Relaxed structures: Pm-3m KHgF3(110) on Fm-3m SnTe(110)

1 cell of KHgF3(110) on 1 of SnTe(110), with [001] along [1-10]; the film is strained by −0.7% and −0.7% in the plane and +1.0% along its normal. The learned potential PET-MAD placed the film on the substrate, for up to three pairs of terminations. DFT then relaxed up to 6 Å on each side of the interface, with the rest of the substrate held and the rest of the film rigid, and the same atoms of each slab alone.

The interface (21 F, 7 Hg, 7 K, 10 Sn and 10 Te atoms), relaxed in r2SCAN+rVV10:
55
Lattice="4.4811 0 0 0 6.3372 0 0 0 56" pbc="T T F"
Te 2.237 6.263 6.692
Sn 2.24 3.332 6.787
Sn 0.003 6.334 8.724
Te 4.478 3.12 8.799
Te 2.24 0 11.176
Sn 2.24 3.169 11.176
Sn 0 0 13.417
Te 0 3.169 13.417
Te 2.24 0 15.658
Sn 2.24 3.169 15.658
Sn 0 0 17.898
Te 0 3.169 17.898
Te 2.24 0 20.139
Sn 2.24 3.169 20.139
Te 0.015 3.132 22.434
Sn 0.117 6.326 22.373
Te 2.229 6.281 24.542
Sn 2.34 3.203 24.7
Te 0.093 3.033 26.937
Sn 0.348 6.184 26.907
F 2.106 6.13 27.975
Hg 4.465 3.708 29.541
K 2.27 1.008 30.153
F 0.014 5.878 30.306
F 2.25 3.73 30.374
F 0.014 2.213 31.338
Hg 0.023 0.085 32.486
F 2.263 0.181 32.786
K 2.252 3.166 32.936
F 0.023 1.661 34.12
F 0.023 4.83 34.12
K 2.264 0.077 35.73
Hg 0.023 3.246 35.73
F 2.264 3.246 35.73
F 0.023 1.661 37.34
F 0.023 4.83 37.34
Hg 0.023 0.077 38.95
F 2.264 0.077 38.95
K 2.264 3.246 38.95
F 0.023 1.661 40.561
F 0.023 4.83 40.561
K 2.264 0.077 42.171
Hg 0.023 3.246 42.171
F 2.264 3.246 42.171
F 0.023 1.661 43.781
F 0.023 4.83 43.781
K 2.267 3.353 45.187
F 2.27 6.106 45.423
Hg 0.029 0.133 45.454
F 0.032 2.224 46.379
F 0.031 5.365 47.49
F 2.27 3.829 48.285
K 2.265 0.256 48.359
Hg 0.029 3.366 48.427
F 0.022 1.456 49.32

The strained slab of Pm-3m KHgF3(110) alone (21 F, 7 Hg and 7 K atoms), relaxed in r2SCAN+rVV10:
35
Lattice="4.4811 0 0 0 6.3372 0 0 0 34.56" pbc="T T F"
F 0.008 1.852 6.883
Hg 0.01 3.601 7.984
K 2.25 0.857 8.099
F 0.01 5.634 8.592
F 2.25 3.582 8.665
F 0.013 1.979 9.79
Hg 0.019 6.319 10.846
F 2.26 6.151 11.04
K 2.25 3.079 11.242
F 0.026 1.58 12.5
F 0.026 4.748 12.5
Hg 0.026 3.164 14.111
F 2.266 3.164 14.111
K 2.266 6.333 14.111
F 0.026 1.58 15.721
F 0.026 4.748 15.721
K 2.266 3.164 17.331
Hg 0.026 6.333 17.331
F 2.266 6.333 17.331
F 0.026 1.58 18.941
F 0.026 4.748 18.941
Hg 0.026 3.164 20.552
F 2.266 3.164 20.552
K 2.266 6.333 20.552
F 0.026 1.58 22.162
F 0.026 4.748 22.162
K 2.27 3.272 23.568
Hg 0.031 0.051 23.835
F 2.272 6.024 23.804
F 0.035 2.142 24.76
F 0.034 5.284 25.871
K 2.268 0.174 26.74
F 2.272 3.748 26.665
Hg 0.031 3.284 26.808
F 0.025 1.374 27.701
